Relaxed surfaces of MnMg3Rh4 (Im-3m)

Miller indices refer to the conventional cell with roughly a = 6.1 Å. A slab's termination, or an adsorbate's site, needn't be the most stable one. Unless it was free, the lattice is the bulk crystal's, which may come from another functional.

A (110) slab (36 Mg, 12 Mn and 48 Rh atoms), relaxed in r2SCAN with the first 32 atoms held:
96
Lattice="8.6687 0 0 0 12.2594 0 0 0 25.1759" pbc="T T F"
Mg 2.167 0 11.504
Mg 6.502 0 11.504
Rh 0 1.532 11.504
Rh 4.334 1.532 11.504
Mg 2.167 3.065 11.504
Mg 6.502 3.065 11.504
Rh 0 4.597 11.504
Rh 4.334 4.597 11.504
Mg 2.167 6.13 11.504
Mg 6.502 6.13 11.504
Rh 0 7.662 11.504
Rh 4.334 7.662 11.504
Mg 2.167 9.195 11.504
Mg 6.502 9.195 11.504
Rh 0 10.727 11.504
Rh 4.334 10.727 11.504
Mn 0 0 13.672
Mg 4.334 0 13.672
Rh 2.167 1.532 13.672
Rh 6.502 1.532 13.672
Mg 0 3.065 13.672
Mn 4.334 3.065 13.672
Rh 2.167 4.597 13.672
Rh 6.502 4.597 13.672
Mn 0 6.13 13.672
Mg 4.334 6.13 13.672
Rh 2.167 7.662 13.672
Rh 6.502 7.662 13.672
Mg 0 9.195 13.672
Mn 4.334 9.195 13.672
Rh 2.167 10.727 13.672
Rh 6.502 10.727 13.672
Mg 2.021 -0.001 7.045
Mg 6.648 -0.001 7.045
Mg 2.313 3.066 7.045
Mg 6.356 3.066 7.045
Mg 2.021 6.128 7.045
Mg 6.648 6.128 7.045
Mg 2.313 9.196 7.045
Mg 6.356 9.196 7.045
Rh 4.334 1.358 7.348
Rh 0 1.707 7.348
Rh 0 4.413 7.327
Rh 4.334 4.781 7.327
Rh 4.334 7.488 7.348
Rh 0 7.837 7.348
Rh 0 10.543 7.327
Rh 4.334 10.911 7.327
Rh 2.167 1.532 9.289
Rh 6.502 1.532 9.289
Mg 4.334 3.068 9.349
Rh 2.167 4.597 9.3
Rh 6.502 4.597 9.3
Mg 0 6.126 9.349
Rh 2.167 7.662 9.289
Rh 6.502 7.662 9.289
Mg 4.334 9.198 9.349
Rh 2.167 10.727 9.3
Rh 6.502 10.727 9.3
Mg 0 12.256 9.349
Mn 0 3.073 9.427
Mn 4.334 6.121 9.427
Mn 0 9.203 9.427
Mn 4.334 12.251 9.427
Rh 0 1.503 15.847
Rh 4.334 1.562 15.847
Mg 2.154 3.068 15.818
Mg 6.515 3.068 15.818
Rh 0 4.632 15.848
Rh 4.334 4.562 15.848
Mg 2.181 6.127 15.818
Mg 6.488 6.127 15.818
Rh 0 7.632 15.847
Rh 4.334 7.692 15.847
Mg 2.154 9.197 15.818
Mg 6.515 9.197 15.818
Rh 4.334 10.692 15.848
Rh 0 10.762 15.848
Mg 2.181 12.257 15.818
Mg 6.488 12.257 15.818
Rh 2.167 1.532 17.915
Rh 6.502 1.532 17.915
Rh 2.167 4.597 17.931
Rh 6.502 4.597 17.931
Rh 2.167 7.662 17.915
Rh 6.502 7.662 17.915
Rh 2.167 10.727 17.931
Rh 6.502 10.727 17.931
Mn 4.334 0.007 17.953
Mn 0 3.058 17.953
Mn 4.334 6.137 17.953
Mn 0 9.187 17.953
Mg 0 0.003 18.139
Mg 4.334 3.062 18.139
Mg 0 6.133 18.139
Mg 4.334 9.192 18.139

A (100) slab (24 Mg, 8 Mn and 32 Rh atoms), relaxed in r2SCAN with the first 32 atoms held:
64
Lattice="8.6687 0 0 0 8.6687 0 0 0 25.067" pbc="T T F"
Rh 2.167 0 10.235
Rh 6.502 0 10.235
Rh 0 2.167 10.235
Rh 4.334 2.167 10.235
Rh 2.167 4.334 10.235
Rh 6.502 4.334 10.235
Rh 0 6.502 10.235
Rh 4.334 6.502 10.235
Mg 0 0 11.767
Mn 4.334 0 11.767
Mg 2.167 2.167 11.767
Mg 6.502 2.167 11.767
Mn 0 4.334 11.767
Mg 4.334 4.334 11.767
Mg 2.167 6.502 11.767
Mg 6.502 6.502 11.767
Rh 2.167 0 13.3
Rh 6.502 0 13.3
Rh 0 2.167 13.3
Rh 4.334 2.167 13.3
Rh 2.167 4.334 13.3
Rh 6.502 4.334 13.3
Rh 0 6.502 13.3
Rh 4.334 6.502 13.3
Mn 0 0 14.832
Mg 4.334 0 14.832
Mg 2.167 2.167 14.832
Mg 6.502 2.167 14.832
Mg 0 4.334 14.832
Mn 4.334 4.334 14.832
Mg 2.167 6.502 14.832
Mg 6.502 6.502 14.832
Rh 1.955 0 7.301
Rh 6.714 0 7.301
Rh 0 1.948 7.291
Rh 4.334 2.386 7.291
Rh 2.38 4.334 7.301
Rh 6.289 4.334 7.301
Rh 4.334 6.282 7.291
Rh 0 6.721 7.291
Mg 4.334 0 8.574
Mg 0 4.334 8.574
Mg 2.167 2.167 8.726
Mg 6.502 2.167 8.726
Mg 2.167 6.502 8.726
Mg 6.502 6.502 8.726
Mn 0 0 8.84
Mn 4.334 4.334 8.84
Rh 2.164 0 16.404
Rh 6.505 0 16.404
Rh 0 2.16 16.412
Rh 4.334 2.174 16.412
Rh 2.171 4.334 16.404
Rh 6.498 4.334 16.404
Rh 0 6.509 16.412
Rh 4.334 6.495 16.412
Mg 0 0 17.848
Mn 4.334 0 17.773
Mn 0 4.334 17.773
Mg 4.334 4.334 17.848
Mg 2.167 2.167 17.883
Mg 6.502 2.167 17.883
Mg 2.167 6.502 17.883
Mg 6.502 6.502 17.883

A (111) slab (24 Mg, 8 Mn and 32 Rh atoms, net moment 0.4 μB), relaxed in r2SCAN with the first 28 atoms held:
64
Lattice="8.6687 0 0 4.3344 7.5073 0 0 0 28.496" pbc="T T F"
Mg 2.167 1.251 11.594
Mg 6.502 1.251 11.594
Mg 4.334 5.005 11.594
Mn 8.669 5.005 11.594
Rh 0 0 12.478
Rh 4.334 0 12.478
Rh 2.167 3.754 12.478
Rh 6.502 3.754 12.478
Mn 4.334 2.502 13.363
Mg 8.669 2.502 13.363
Mg 6.502 6.256 13.363
Mg 10.836 6.256 13.363
Rh 2.167 1.251 14.248
Rh 6.502 1.251 14.248
Rh 4.334 5.005 14.248
Rh 8.669 5.005 14.248
Mn 0 0 15.133
Mg 4.334 0 15.133
Mg 2.167 3.754 15.133
Mg 6.502 3.754 15.133
Rh 4.334 2.502 16.017
Rh 8.669 2.502 16.017
Rh 6.502 6.256 16.017
Rh 10.836 6.256 16.017
Mg 2.167 1.251 16.902
Mg 6.502 1.251 16.902
Mg 4.334 5.005 16.902
Mn 8.669 5.005 16.902
Rh 6.339 3.66 7.39
Rh 0.028 0.016 7.566
Mg 8.739 2.632 7.935
Mg 6.649 6.252 7.935
Mg 10.749 6.206 8.003
Mn 4.308 2.487 8.19
Rh 2.104 1.215 8.945
Rh 6.587 1.279 8.871
Rh 4.401 5.065 8.871
Rh 8.631 4.983 9.042
Mg 4.365 0.032 9.772
Mg 2.21 3.764 9.772
Mg 6.483 3.743 9.897
Mn 12.98 7.494 9.934
Rh 4.317 2.493 10.739
Rh 8.693 2.507 10.695
Rh 10.815 6.244 10.664
Rh 6.517 6.275 10.695
Rh 12.978 7.493 17.727
Rh 4.357 0.012 17.831
Rh 6.479 3.741 17.804
Rh 2.189 3.767 17.831
Mg 8.69 2.524 18.607
Mg 6.531 6.264 18.607
Mn 4.32 2.494 18.699
Mg 10.808 6.24 18.733
Rh 6.533 1.293 19.539
Rh 4.386 5.011 19.539
Rh 2.158 1.246 19.574
Rh 8.615 4.974 19.563
Mn 12.955 7.479 20.274
Mg 4.353 0.026 20.475
Mg 6.469 3.735 20.548
Mg 2.199 3.756 20.475
Rh 8.68 2.282 21.112
Rh 6.317 6.376 21.112
